Relaxed structures from a DFT study of these cases:
- an O vacancy near the interface of amorphous SiO2 on amorphous InGaZnO4
- an O vacancy with added S near the interface of amorphous SiO2 on amorphous InGaZnO4

They can include metastable forms and reference structures, such as a clean host or a free molecule. Learned potentials proposed many of the starting structures, and made any amorphous part.

A periodic cell (Ga20In20O149SSi35Zn20, charge +3, net moment 1 μB), relaxed in r2SCAN:
245
Lattice="11 0 0 0 11 0 0 0 26.3236" pbc="T T T"
O 6.909 4.549 0.039
Si 9.329 10.087 0.099
O 7.637 10.005 0.196
O 4.671 10.284 0.176
O 9.829 0.545 0.434
O 6.72 1.916 0.41
Zn 8.863 2.114 0.439
Zn 0.512 5.805 0.43
O 4.639 3.798 0.543
O 1.577 7.491 0.521
O 2.105 2.503 0.635
Ga 6.253 0.174 0.668
O 2.013 10.391 0.77
In 5.454 5.819 0.951
O 9.631 6.024 0.988
O 6.719 7.467 1.162
O 10.015 9.055 1.174
Zn 3.017 3.896 1.822
Ga 0.894 8.805 1.821
In 8.707 7.559 1.91
O 9.114 3.278 1.975
In 1.83 1.037 2.092
O 1.106 4.776 2.085
Zn 4.531 9.481 2.518
O 6.016 10.887 2.452
Ga 10.699 3.692 2.736
O 4.285 5.468 2.67
O 2.64 8.526 2.821
Zn 7.827 2.589 3.15
O 10.923 7.585 3.122
O 0.658 10.347 3.088
O 5.992 2.988 3.158
O 0.522 2.164 3.349
O 3.158 2.57 3.273
O 3.462 10.981 3.291
Zn 3.639 7.06 3.625
O 8.153 8.627 3.634
Zn 0.803 5.967 3.667
Zn 7.451 10.404 3.693
Ga 5.513 4.622 3.819
O 6.984 5.738 3.849
In 4.982 1.318 3.877
O 8.521 1.01 4.04
Ga 2.18 9.926 4.096
O 5.08 8.337 4.152
O 10.313 4.656 4.361
In 10.563 0.696 4.521
Zn 6.81 7.524 4.707
In 9.925 8.28 4.825
Ga 2.389 2.295 4.937
O 2.366 6.147 4.85
O 6.256 0.084 5.174
O 1.641 0.631 5.297
In 8.402 5.054 5.272
O 4.747 4.778 5.522
O 7.241 3.347 5.608
O 4.122 2.057 5.738
O 2.146 9.082 5.691
Zn 5.181 9.504 5.734
O 10.086 10.069 5.777
O 8.518 7.05 5.879
O 1.724 3.634 6.049
In 7.862 1.345 6.158
O 10.039 1.96 6.191
Zn 10.777 3.754 6.155
Ga 1.888 7.389 6.186
Ga 3.053 4.894 6.3
O 0.102 7.184 6.262
Ga 5.649 3.6 6.686
O 6.064 8.062 6.881
O 4.078 10.267 7.108
In 1.703 10.604 7.146
O 9.372 4.846 7.282
Ga 4.379 1.067 7.351
O 6.017 1.9 7.448
O 3.003 6.481 7.372
Ga 9.836 6.712 7.534
Zn 5.145 6.567 7.747
Zn 9.687 10.036 7.674
O 6.365 4.951 7.845
O 7.702 10.635 7.762
O 3.803 3.994 7.964
Ga 7.296 8.786 8.018
O 2.692 1.26 8.136
Zn 10.339 1.801 8.206
O 8.433 2.23 8.276
O 9.064 8.25 8.334
O 0.109 0.045 8.442
Ga 7.878 4.011 8.567
O 2.015 9.011 8.596
Ga 2.409 2.964 8.678
O 0.579 3.263 8.858
O 0.225 6.288 8.885
Ga 6.924 1.079 8.991
In 4.071 9.609 9.145
O 5.077 0.46 9.385
In 2.152 7.034 9.392
O 4.338 7.508 9.412
Ga 10.748 4.709 9.678
O 6.583 3.129 9.821
Zn 4.976 4.216 9.807
O 6.754 8.723 9.829
O 8.912 4.756 9.948
Zn 1.048 9.796 10.135
O 3.218 2.979 10.415
O 7.751 0.504 10.541
Ga 5.625 7.535 10.774
O 6.325 5.876 10.855
In 8.434 9.543 10.854
O 2.963 10.22 10.941
O 10.416 10.204 11.016
In 3.883 1.101 11.078
O 1.515 7.95 11.226
O 3.764 5.466 11.272
O 0.454 4.813 11.412
Ga 8.036 5.598 11.39
O 9.694 2.322 11.521
In 7.608 2.385 11.489
Zn 1.731 3.384 11.632
O 9.042 7.086 11.786
Ga 10.608 0.806 11.904
O 1.325 1.531 12.071
O 5.665 1.853 12.127
O 4.91 8.403 12.225
In 0.191 6.821 12.389
S 4.238 4.944 12.631
Zn 10.136 3.784 12.714
O 7.95 4.195 12.65
In 2.846 8.93 12.766
O 7.674 9.478 12.789
O 3.675 0.905 13.287
O 2.754 4.278 13.38
O 10.023 0.025 13.571
Si 5.205 1.353 13.628
Zn 8.588 7.909 13.551
Ga 5.867 9.164 13.649
O 2.098 6.968 13.664
O 10.476 8.328 13.75
O 10.31 5.444 13.762
Zn 8.037 0.088 13.927
O 1.42 10.141 13.913
O 6.082 0.021 13.966
In 1.786 1.316 14.147
O 10.978 2.653 14.213
Si 2.956 5.756 14.197
Si 10.871 9.792 14.277
O 8.33 1.98 14.366
In 7.035 3.684 14.573
O 6.902 7.916 14.612
O 4.152 9.138 14.603
O 5.38 2.539 14.663
Si 9.703 2.426 15.165
O 6.348 5.414 15.256
Si 9.896 5.409 15.316
O 9.165 3.947 15.627
O 8.762 6.528 15.615
O 3.417 5.664 15.692
Si 7.123 6.727 15.708
O 10.402 9.893 15.832
O 2.208 1.876 16.009
O 0.233 5.559 16.17
Si 4.134 9.578 16.191
O 10.001 1.436 16.384
O 5.453 10.474 16.443
O 2.821 10.408 16.617
O 7.995 10.782 16.563
Si 9.605 10.91 16.812
O 4.485 3.676 17.064
O 4.297 8.289 17.133
Si 2.54 0.904 17.241
Si 3.652 5.035 17.203
O 6.717 7.204 17.177
Si 6.589 0.142 17.35
O 6.361 1.754 17.413
Si 0.663 5.458 17.728
O 2.16 4.841 17.792
Si 5.017 2.479 18.011
Si 5.331 7.399 18.001
O 3.851 1.368 18.085
O 4.531 6.004 18.146
O 1.327 0.854 18.292
O 0.631 6.976 18.283
O 10.005 10.656 18.335
O 10.599 4.512 18.483
O 6.572 10.539 18.844
Si 10.987 0.675 19.156
O 10.125 2.035 19.297
O 5.818 8.062 19.393
O 5.399 3.087 19.456
O 2.639 8.105 19.614
Si 1.181 7.404 19.738
Si 10.37 3.551 19.772
Si 5.924 9.588 19.983
O 4.383 9.941 20.348
O 3.172 4.08 20.439
O 0.201 8.445 20.488
O 0.352 0.08 20.593
O 9.111 4.099 20.642
O 1.33 6.044 20.584
O 0.704 3.52 20.668
Si 4.74 3.854 20.71
O 5.371 5.333 20.928
Si 3.369 8.806 20.891
Si 1.802 4.597 21.101
O 6.751 9.739 21.345
Si 0.662 9.722 21.396
O 4.074 7.619 21.752
O 2.231 9.549 21.761
O 4.929 2.975 22.048
Si 5.057 6.391 22.112
Si 8.81 3.962 22.226
O 7.521 3.039 22.482
O 6.485 7.005 22.498
O 1.939 4.734 22.697
O 8.924 8.037 22.842
O 10.876 9.782 22.782
O 6.096 0.834 22.913
O 10.162 3.407 22.913
Si 6.782 10.373 22.85
Si 6.113 2.432 22.998
O 8.55 5.402 22.968
Si 7.896 6.869 23.225
O 8.367 10.607 23.15
O 4.405 5.545 23.361
Si 9.46 9.458 23.431
Si 2.958 5.017 23.901
O 6.088 9.422 23.939
O 5.806 2.92 24.518
Si 10.567 3.416 24.478
O 0.723 2.314 24.719
O 3 3.616 24.729
O 2.408 6.257 24.812
O 7.652 6.893 24.844
O 9.693 9.377 25.02
O 2.964 0.862 25.096
O 10.903 4.896 25.105
O 2.85 9.038 25.057
O 9.114 3.157 25.209
Si 2.222 2.318 25.343
In 6.273 8.403 25.649
In 8.74 5.234 25.654
Si 2.795 7.544 25.724
Si 3.11 10.429 25.879
Si 5.954 3.241 26.085
O 4.349 7.296 26.229

A periodic cell (Ga20In20O149SSi35Zn20, charge +3, net moment 1 μB), relaxed in r2SCAN:
245
Lattice="11 0 0 0 11 0 0 0 26.3236" pbc="T T T"
O 6.899 4.527 0.033
Si 9.322 10.074 0.084
O 4.68 10.272 0.135
O 7.631 9.989 0.202
O 9.831 0.532 0.403
O 6.716 1.896 0.433
Zn 8.86 2.095 0.423
Zn 0.498 5.796 0.412
O 4.629 3.777 0.542
O 1.569 7.484 0.527
O 2.085 2.494 0.627
Ga 6.245 0.153 0.677
O 2.029 10.379 0.778
In 5.438 5.802 0.925
O 9.615 6.021 0.955
O 6.686 7.461 1.147
O 10.016 9.051 1.165
Zn 3.002 3.881 1.813
Ga 0.89 8.797 1.821
O 9.102 3.272 1.948
In 8.683 7.558 1.855
In 1.824 1.028 2.088
O 1.089 4.767 2.076
O 5.991 10.851 2.46
Zn 4.517 9.464 2.566
Ga 10.678 3.685 2.724
O 4.274 5.456 2.653
O 2.64 8.519 2.841
Zn 7.805 2.591 3.114
O 5.966 2.957 3.134
O 10.922 7.584 3.114
O 0.648 10.336 3.089
O 0.497 2.15 3.328
O 3.144 2.547 3.256
O 3.448 10.969 3.319
Zn 3.638 7.038 3.614
O 8.127 8.62 3.575
Zn 0.776 5.955 3.651
Zn 7.448 10.404 3.701
Ga 5.503 4.592 3.799
O 6.982 5.7 3.798
In 4.978 1.295 3.893
O 8.487 1.025 4.023
Ga 2.158 9.925 4.114
O 5.071 8.311 4.202
O 10.267 4.664 4.333
In 10.53 0.699 4.51
Zn 6.804 7.492 4.621
O 2.341 6.163 4.837
In 9.879 8.275 4.787
Ga 2.373 2.277 4.92
O 6.253 0.057 5.196
O 1.602 0.627 5.309
In 8.351 5.036 5.283
O 4.733 4.78 5.479
O 7.183 3.332 5.597
O 4.093 2.009 5.731
O 2.151 9.099 5.721
O 9.939 10.079 5.715
O 8.462 7.052 5.834
Zn 5.199 9.471 5.797
O 1.688 3.659 5.94
Zn 10.763 3.764 6.114
In 7.837 1.357 6.166
O 10.007 1.979 6.16
Ga 3.032 4.9 6.248
O 0.072 7.234 6.244
Ga 1.863 7.397 6.163
Ga 5.593 3.627 6.726
O 6.012 8.07 7.012
O 9.388 4.865 7.246
O 4.096 10.271 7.165
In 1.738 10.633 7.175
Ga 4.378 1.076 7.37
O 2.957 6.493 7.372
O 5.999 1.917 7.486
Ga 9.83 6.718 7.516
Zn 9.675 10.051 7.632
O 3.786 3.993 7.794
O 6.442 4.97 7.768
Zn 5.183 6.505 7.845
O 7.686 10.652 7.8
Ga 7.297 8.808 8.06
O 2.708 1.279 8.188
Zn 10.352 1.834 8.174
O 8.438 2.242 8.262
O 9.068 8.253 8.309
O 0.088 0.07 8.369
Ga 7.889 4.024 8.565
O 2.041 9.075 8.636
Ga 2.47 3.015 8.665
O 0.631 3.303 8.784
O 0.254 6.293 8.839
Ga 6.911 1.11 9.036
In 4.112 9.63 9.211
In 2.132 7.095 9.326
O 5.061 0.495 9.476
O 4.319 7.488 9.47
Ga 10.805 4.709 9.66
O 6.677 3.126 9.857
O 8.972 4.784 9.906
O 6.783 8.769 9.876
Zn 1.102 9.774 10.225
O 3.305 3.078 10.376
Zn 5.154 4.102 10.405
O 7.755 0.508 10.575
O 6.428 5.908 10.688
Ga 5.676 7.544 10.778
In 8.498 9.576 10.905
O 2.982 10.195 10.994
O 10.471 10.293 10.993
In 3.738 1.136 11.135
O 1.561 7.91 11.203
O 0.522 4.876 11.371
Ga 8.108 5.63 11.351
O 9.777 2.352 11.488
In 7.699 2.358 11.552
O 4.031 5.2 11.666
Zn 2.03 3.686 11.76
O 9.078 7.133 11.766
Ga 10.754 0.878 11.936
O 1.449 1.681 12.029
O 5.649 2.046 12.121
O 4.944 8.397 12.219
In 0.252 6.816 12.436
O 7.966 4.237 12.605
Zn 10.252 3.812 12.669
In 2.857 8.848 12.842
O 7.722 9.463 12.819
S 4.763 5.435 13.048
O 3.695 1.002 13.312
O 10.063 0.053 13.53
Si 5.237 1.426 13.6
O 2.141 6.779 13.596
Zn 8.639 7.897 13.587
Ga 5.894 9.183 13.642
O 2.314 4.035 13.681
O 10.261 5.461 13.746
O 10.518 8.357 13.733
O 6.1 0.062 13.831
O 1.478 10.142 13.825
Zn 8.072 0.077 13.936
In 1.917 1.806 14.148
O 10.916 2.659 14.182
Si 2.867 5.466 14.202
Si 10.949 9.837 14.233
O 8.3 1.995 14.281
In 7.028 3.75 14.517
O 6.909 7.905 14.602
O 4.184 9.132 14.587
O 5.427 2.543 14.71
Si 9.647 2.43 15.128
O 6.346 5.423 15.348
Si 9.879 5.401 15.309
O 9.111 3.952 15.591
O 8.769 6.544 15.625
O 3.337 5.594 15.717
Si 7.129 6.752 15.738
O 10.446 9.937 15.787
O 2.15 1.912 16.109
O 0.217 5.507 16.165
Si 4.141 9.59 16.171
O 9.941 1.462 16.36
O 5.465 10.497 16.363
O 7.996 10.764 16.501
O 2.826 10.414 16.588
Si 9.61 10.915 16.768
O 4.464 3.645 17.109
O 4.311 8.322 17.138
Si 3.618 5.003 17.212
O 6.722 7.25 17.196
Si 6.594 0.123 17.313
Si 2.53 0.879 17.267
O 6.368 1.729 17.436
Si 0.647 5.43 17.728
O 2.135 4.806 17.845
Si 5.014 2.443 18.033
Si 5.314 7.394 17.999
O 3.86 1.317 18.101
O 4.512 6.001 18.119
O 1.336 0.778 18.339
O 0.619 6.956 18.266
O 9.981 10.654 18.296
O 10.557 4.51 18.482
O 6.568 10.466 18.784
Si 10.959 0.648 19.152
O 10.118 2.022 19.274
O 5.785 8.022 19.414
O 5.395 3.041 19.486
O 2.631 8.104 19.59
Si 1.181 7.387 19.716
Si 10.341 3.537 19.761
Si 5.919 9.561 19.96
O 4.385 9.937 20.335
O 3.146 4.017 20.446
O 0.194 8.416 20.475
O 0.261 0.05 20.604
O 9.077 4.07 20.636
O 1.35 6.031 20.566
O 0.669 3.517 20.664
Si 4.716 3.82 20.72
O 5.319 5.314 20.919
Si 3.357 8.808 20.867
Si 1.785 4.576 21.09
O 6.759 9.734 21.312
Si 0.638 9.696 21.385
O 4.045 7.62 21.745
O 2.216 9.564 21.723
O 4.91 2.968 22.075
Si 5.023 6.384 22.096
Si 8.789 3.943 22.221
O 7.505 3.02 22.493
O 6.462 6.981 22.471
O 1.916 4.723 22.689
O 8.898 8.011 22.832
O 10.878 9.722 22.788
Si 6.786 10.355 22.821
O 6.09 0.81 22.893
O 10.148 3.395 22.902
Si 6.099 2.406 23.004
O 8.527 5.382 22.971
O 8.371 10.589 23.128
Si 7.863 6.849 23.213
O 4.377 5.549 23.358
Si 9.448 9.427 23.419
Si 2.933 5.011 23.893
O 6.097 9.395 23.905
O 5.796 2.87 24.532
Si 10.554 3.4 24.465
O 0.712 2.3 24.706
O 2.983 3.613 24.727
O 2.375 6.248 24.81
O 7.612 6.874 24.833
O 9.665 9.344 25.012
O 2.952 0.854 25.093
O 10.889 4.879 25.094
O 2.833 9.03 25.052
O 9.101 3.14 25.194
Si 2.208 2.311 25.335
In 8.722 5.218 25.625
In 6.241 8.401 25.632
Si 2.776 7.535 25.716
Si 3.109 10.421 25.87
Si 5.946 3.214 26.093
O 4.33 7.281 26.212

A periodic cell (Ga20In20O149SSi35Zn20), relaxed in r2SCAN:
245
Lattice="11 0 0 0 11 0 0 0 26.3236" pbc="T T T"
Si 9.322 10.087 0.104
O 4.754 10.303 0.06
O 7.63 9.981 0.17
O 9.773 0.561 0.426
O 6.728 1.903 0.415
O 1.551 7.49 0.517
Zn 8.844 2.152 0.621
O 4.643 3.763 0.58
Zn 0.46 5.794 0.58
Ga 6.285 0.166 0.724
O 2.164 2.516 0.724
O 2.1 10.442 0.804
In 5.414 5.81 0.932
O 9.556 6.033 0.995
O 6.661 7.476 1.157
O 10.004 9.051 1.178
In 8.651 7.576 1.916
Ga 0.922 8.737 1.901
Zn 3.002 3.896 1.972
In 1.898 1.02 2.191
O 9.045 3.25 2.184
O 1.069 4.749 2.189
O 6.061 10.796 2.485
O 4.306 5.426 2.674
Zn 4.621 9.395 2.691
O 2.708 8.477 2.826
Ga 10.69 3.634 2.86
O 6.003 2.867 3.147
O 10.953 7.495 3.083
O 0.737 10.267 3.134
O 0.455 2.038 3.32
O 3.515 10.947 3.312
O 3.147 2.551 3.429
Zn 7.862 2.512 3.484
Zn 3.669 7.014 3.734
O 8.17 8.565 3.68
Ga 5.561 4.532 3.778
O 7.021 5.654 3.904
Zn 0.802 5.927 3.895
Zn 7.408 10.305 3.858
In 5.039 1.227 3.989
Ga 2.252 9.866 4.149
O 8.568 0.837 4.218
O 5.138 8.24 4.24
O 10.36 4.556 4.489
In 10.653 0.625 4.649
In 9.968 8.2 4.797
O 2.421 6.163 4.919
Zn 6.837 7.429 4.864
Ga 2.562 2.236 5.159
O 6.161 10.907 5.263
O 1.767 0.579 5.384
O 4.77 4.608 5.439
In 8.398 4.963 5.378
O 7.303 3.158 5.538
O 2.667 9.032 5.7
O 10.607 9.857 5.769
O 4.27 1.925 5.899
O 8.604 6.98 5.859
Zn 5.024 9.339 5.952
O 0.202 7.018 6.1
O 1.869 3.591 6.238
In 7.943 1.253 6.333
O 10.128 1.882 6.294
Zn 10.883 3.679 6.308
Ga 3.156 4.999 6.268
Ga 1.907 7.546 6.491
Ga 5.634 3.507 6.704
O 6.231 7.965 6.895
In 1.998 10.511 7.248
O 9.466 4.787 7.268
O 3.026 6.407 7.422
O 8.189 10.515 7.438
Ga 10.014 6.639 7.504
Ga 4.504 0.991 7.642
O 6.149 1.829 7.574
O 6.627 4.907 7.59
Zn 10.056 9.839 7.643
O 4.249 10.171 7.559
O 4.017 3.912 7.897
Ga 7.527 8.849 7.854
O 2.748 1.296 8.184
O 1.577 8.638 8.167
Zn 10.381 1.685 8.325
Zn 5.729 6.61 8.29
O 9.22 8.139 8.285
O 8.504 2.236 8.42
O 0.324 0.015 8.47
Ga 2.417 3.059 8.485
Ga 7.988 4.043 8.556
O 0.581 3.271 8.738
O 0.363 6.177 8.782
Ga 6.833 1.461 9.347
In 2.29 6.984 9.369
O 4.391 7.667 9.409
O 6.845 9.111 9.559
O 5.036 0.754 9.667
Ga 10.81 4.684 9.669
In 4.772 9.656 9.736
Zn 4.845 4.12 9.835
O 6.625 3.303 9.886
O 8.972 4.876 9.899
Zn 0.962 9.665 9.985
O 3.136 3.069 10.286
O 6.379 6.142 10.29
O 3.488 5.599 10.5
O 2.845 10.15 10.713
O 7.707 0.673 10.764
In 8.385 9.6 10.853
O 10.341 10.291 10.873
In 3.174 1.149 10.992
Ga 4.851 6.828 11.123
O 1.435 8.002 11.102
Ga 7.962 5.816 11.194
O 0.54 4.978 11.342
O 9.806 2.493 11.408
Zn 2.421 4.362 11.574
In 7.767 2.635 11.682
O 8.988 7.278 11.654
Ga 10.6 0.875 11.812
O 1.296 1.56 11.969
O 4.785 8.602 11.96
In 0.142 6.92 12.344
O 5.835 2.426 12.409
Zn 10.499 3.872 12.621
O 7.829 4.565 12.556
In 2.715 8.926 12.725
O 7.589 9.462 12.767
O 3.641 1.148 13.075
S 4.892 5.72 13.15
O 9.911 0.084 13.415
O 2.326 4.178 13.514
O 2.111 6.878 13.475
Zn 8.528 7.908 13.537
Ga 5.787 9.155 13.507
Si 5.161 1.491 13.567
O 5.949 0.066 13.682
Zn 7.909 0.213 13.678
O 10.274 5.533 13.693
O 10.402 8.415 13.681
O 1.368 10.176 13.742
In 1.882 2.012 13.976
Si 2.956 5.606 14.045
O 8.175 2.146 14.081
O 10.838 2.682 14.132
Si 10.832 9.905 14.137
In 6.468 3.922 14.179
O 6.763 7.813 14.496
O 4.1 9.165 14.5
O 5.226 2.411 14.87
Si 9.483 2.55 15.003
Si 9.816 5.467 15.236
O 9.092 4.042 15.538
O 8.746 6.67 15.527
O 3.24 5.637 15.63
O 6.494 5.289 15.66
Si 7.091 6.749 15.707
O 10.374 10.043 15.702
O 2.123 1.999 15.952
Si 4.066 9.652 16.069
O 9.732 1.553 16.243
O 0.119 5.598 16.167
O 5.385 10.558 16.292
O 2.752 10.489 16.478
O 7.901 10.763 16.491
Si 9.505 0.003 16.665
Si 2.476 0.974 17.115
O 4.394 3.725 17.085
Si 3.554 5.083 17.121
O 6.665 7.416 17.113
O 4.214 8.417 17.091
Si 6.508 0.163 17.257
O 6.317 1.765 17.425
Si 0.583 5.471 17.697
O 2.087 4.882 17.805
Si 5.252 7.484 17.906
O 3.787 1.384 17.999
Si 4.957 2.499 17.952
O 4.453 6.09 18.023
O 1.266 0.912 18.188
O 9.931 10.742 18.192
O 0.556 6.979 18.298
O 10.542 4.542 18.523
O 6.452 10.514 18.742
Si 10.935 0.695 19.044
O 10.085 2.05 19.297
O 5.332 3.059 19.435
O 5.696 8.069 19.361
O 2.587 8.105 19.615
Si 1.139 7.381 19.737
Si 10.324 3.558 19.787
Si 5.847 9.598 19.92
O 4.323 9.965 20.359
O 0.314 0.033 20.458
O 3.116 4.015 20.458
O 0.147 8.402 20.503
O 1.324 6.035 20.602
O 0.645 3.517 20.705
Si 4.695 3.833 20.684
O 9.088 4.08 20.717
O 5.278 5.338 20.878
Si 3.322 8.813 20.883
Si 1.766 4.578 21.112
Si 0.605 9.723 21.339
O 6.714 9.763 21.266
O 2.168 9.553 21.741
O 4.044 7.639 21.753
O 4.944 2.993 22.041
Si 5.02 6.391 22.078
Si 8.808 3.947 22.303
O 6.482 6.953 22.429
O 7.523 3.018 22.566
O 1.916 4.713 22.709
O 10.806 9.836 22.716
Si 6.733 10.35 22.794
O 6.051 0.815 22.887
O 8.901 8.031 22.854
Si 6.088 2.413 23.016
O 10.149 3.405 23.02
O 8.535 5.397 23.04
O 8.311 10.594 23.122
Si 7.853 6.875 23.235
O 4.381 5.552 23.339
Si 9.425 9.472 23.419
O 6.064 9.347 23.847
Si 2.928 5.056 23.905
O 5.752 2.869 24.537
Si 10.572 3.43 24.589
O 2.373 6.344 24.734
O 0.744 2.345 24.822
O 2.978 3.694 24.794
O 7.579 6.922 24.843
O 9.704 9.416 25.001
O 2.999 0.923 25.123
O 2.839 9.085 25.076
O 10.91 4.924 25.174
O 9.14 3.165 25.346
Si 2.253 2.368 25.431
In 8.709 5.263 25.642
Si 2.757 7.577 25.714
In 6.19 8.455 25.653
Si 3.155 10.476 25.895
Si 5.943 3.215 26.103
O 4.31 7.288 26.201
O 6.876 4.554 26.311

A periodic cell (Ga20In20O149SSi35Zn20, charge +1, net moment 1 μB), relaxed in r2SCAN:
245
Lattice="11 0 0 0 11 0 0 0 26.3236" pbc="T T T"
Si 9.325 10.097 0.111
O 4.74 10.296 0.089
O 7.631 9.986 0.176
O 6.727 1.909 0.432
O 9.775 0.563 0.469
O 1.553 7.489 0.519
Zn 8.842 2.156 0.625
O 4.641 3.768 0.593
Zn 0.462 5.798 0.57
Ga 6.282 0.169 0.719
O 2.155 2.514 0.728
O 2.081 10.428 0.809
In 5.413 5.816 0.929
O 9.559 6.03 1.004
O 6.655 7.485 1.165
O 10.008 9.048 1.175
In 8.648 7.581 1.909
Ga 0.92 8.753 1.882
Zn 3.011 3.898 1.956
In 1.887 1.02 2.185
O 9.065 3.259 2.189
O 1.083 4.761 2.191
O 6.051 10.813 2.485
O 4.308 5.443 2.68
Zn 4.604 9.41 2.656
O 2.702 8.484 2.826
Ga 10.706 3.65 2.862
O 10.964 7.511 3.091
O 0.726 10.278 3.14
O 6.01 2.888 3.161
O 3.502 10.956 3.315
O 0.487 2.068 3.357
O 3.161 2.564 3.421
Zn 7.865 2.53 3.469
Zn 3.67 7.027 3.731
O 8.173 8.575 3.678
Ga 5.563 4.554 3.778
Zn 7.407 10.316 3.833
O 7.025 5.676 3.906
Zn 0.828 5.947 3.871
In 5.03 1.242 3.972
Ga 2.246 9.863 4.144
O 8.565 0.853 4.204
O 5.132 8.268 4.228
O 10.376 4.581 4.494
In 10.646 0.634 4.637
Zn 6.835 7.452 4.842
In 9.975 8.211 4.795
O 2.423 6.184 4.942
Ga 2.537 2.241 5.131
O 6.174 10.936 5.256
O 1.753 0.586 5.39
O 4.773 4.631 5.445
In 8.415 4.993 5.363
O 7.312 3.194 5.554
O 2.638 9.04 5.71
O 10.554 9.883 5.781
O 4.244 1.935 5.886
O 8.605 7.005 5.877
Zn 5.028 9.367 5.918
O 0.2 7.053 6.134
In 7.931 1.257 6.301
O 10.118 1.896 6.285
O 1.872 3.586 6.26
Zn 10.875 3.692 6.295
Ga 3.154 5.002 6.265
Ga 1.912 7.547 6.515
Ga 5.647 3.53 6.694
O 6.214 7.979 6.875
In 1.973 10.519 7.241
O 9.464 4.814 7.281
O 6.137 1.842 7.54
O 3.004 6.384 7.459
Ga 10.005 6.671 7.518
O 4.247 10.186 7.531
O 8.135 10.557 7.497
Ga 4.486 1.012 7.599
O 6.614 4.935 7.606
Zn 10.011 9.882 7.646
Ga 7.505 8.855 7.84
O 4.023 3.918 7.903
O 2.741 1.29 8.208
Zn 5.702 6.606 8.242
O 1.62 8.649 8.21
Zn 10.374 1.699 8.304
O 9.202 8.169 8.309
O 8.498 2.255 8.405
Ga 2.403 3.065 8.439
O 0.308 0.024 8.473
Ga 7.994 4.061 8.53
O 0.573 3.28 8.733
O 0.353 6.208 8.822
Ga 6.836 1.446 9.281
In 2.302 6.971 9.407
O 4.401 7.644 9.399
O 5.035 0.762 9.644
O 6.808 9.077 9.55
Ga 10.806 4.689 9.664
In 4.747 9.666 9.656
Zn 4.839 4.113 9.828
O 6.612 3.293 9.855
O 8.97 4.839 9.916
Zn 0.968 9.645 9.966
O 3.115 3.095 10.264
O 6.41 6.128 10.348
O 7.71 0.664 10.703
O 3.561 5.614 10.662
O 2.862 10.139 10.71
In 8.383 9.606 10.782
In 3.173 1.153 10.935
O 10.351 10.255 10.878
Ga 4.92 6.894 11.112
O 1.455 7.992 11.129
Ga 7.999 5.795 11.222
O 9.814 2.459 11.418
O 0.522 4.964 11.354
In 7.775 2.633 11.576
Zn 2.366 4.315 11.572
O 9.021 7.254 11.669
Ga 10.615 0.845 11.797
O 1.306 1.54 11.955
O 4.786 8.578 11.977
O 5.905 2.453 12.442
In 0.15 6.911 12.357
Zn 10.431 3.869 12.626
O 7.913 4.511 12.57
In 2.716 8.935 12.725
O 7.594 9.476 12.703
O 3.666 1.186 13.025
S 4.916 5.583 13.174
O 9.936 0.083 13.42
O 2.352 4.157 13.518
O 2.137 6.86 13.485
Zn 8.543 7.957 13.498
Ga 5.786 9.205 13.479
Zn 7.933 0.198 13.632
Si 5.174 1.504 13.554
O 5.965 0.079 13.653
O 10.29 5.527 13.714
O 10.421 8.412 13.704
O 1.383 10.19 13.758
In 1.881 1.954 13.963
O 8.212 2.09 14.128
Si 2.92 5.579 14.09
O 10.858 2.705 14.156
In 6.69 3.741 14.25
Si 10.847 9.907 14.155
O 6.761 7.885 14.46
O 4.103 9.188 14.484
O 5.256 2.385 14.883
Si 9.522 2.521 15.033
Si 9.785 5.451 15.238
O 6.295 5.395 15.363
O 9.015 4.023 15.503
O 8.677 6.62 15.504
Si 7.038 6.785 15.632
O 3.233 5.641 15.655
O 10.382 10.046 15.715
O 2.152 1.996 15.931
Si 4.076 9.66 16.062
O 0.06 5.562 16.196
O 9.776 1.554 16.286
O 5.405 10.552 16.285
O 2.764 10.492 16.479
O 7.918 10.775 16.511
Si 9.521 10.999 16.695
Si 2.482 0.978 17.112
O 4.416 3.735 17.095
Si 3.532 5.065 17.15
O 6.623 7.318 17.085
O 4.219 8.405 17.059
Si 6.516 0.169 17.265
O 6.322 1.772 17.424
Si 0.556 5.445 17.722
O 2.056 4.835 17.795
Si 5.226 7.469 17.906
O 3.788 1.388 17.998
Si 4.961 2.498 17.968
O 4.404 6.091 18.052
O 1.26 0.932 18.167
O 9.951 10.723 18.215
O 0.557 6.959 18.3
O 10.517 4.521 18.546
O 6.445 10.523 18.747
Si 10.953 0.69 19.058
O 10.084 2.03 19.322
O 5.71 8.071 19.333
O 5.335 3.051 19.448
O 2.587 8.089 19.616
Si 1.136 7.371 19.742
Si 10.316 3.538 19.816
Si 5.844 9.595 19.919
O 4.316 9.947 20.349
O 0.37 0.027 20.458
O 3.118 4.02 20.451
O 0.147 8.399 20.501
O 1.313 6.022 20.603
O 0.648 3.504 20.717
Si 4.694 3.827 20.698
O 9.078 4.064 20.736
O 5.292 5.324 20.891
Si 3.323 8.793 20.887
Si 1.767 4.57 21.118
Si 0.617 9.712 21.346
O 6.705 9.754 21.268
O 4.058 7.623 21.747
O 2.174 9.519 21.759
O 4.927 2.984 22.055
Si 5.032 6.379 22.09
Si 8.798 3.94 22.323
O 6.491 6.949 22.44
O 7.507 3.021 22.587
O 1.926 4.705 22.712
O 10.803 9.844 22.71
Si 6.727 10.346 22.795
O 6.043 0.809 22.888
O 8.908 8.031 22.869
Si 6.074 2.406 23.029
O 10.142 3.393 23.029
O 8.54 5.393 23.061
O 8.304 10.593 23.119
Si 7.861 6.874 23.248
O 4.389 5.545 23.352
Si 9.425 9.479 23.421
Si 2.933 5.048 23.911
O 6.057 9.347 23.852
O 5.736 2.854 24.552
Si 10.569 3.422 24.596
O 2.373 6.335 24.739
O 0.74 2.335 24.827
O 2.977 3.686 24.803
O 7.585 6.926 24.857
O 9.711 9.445 25.003
O 2.994 0.915 25.137
O 2.835 9.081 25.077
O 10.91 4.916 25.18
Si 2.248 2.361 25.433
O 9.136 3.162 25.353
In 8.711 5.26 25.648
Si 2.757 7.572 25.713
In 6.193 8.453 25.653
Si 3.145 10.467 25.902
Si 5.938 3.216 26.111
O 4.311 7.289 26.202
O 6.871 4.555 26.313
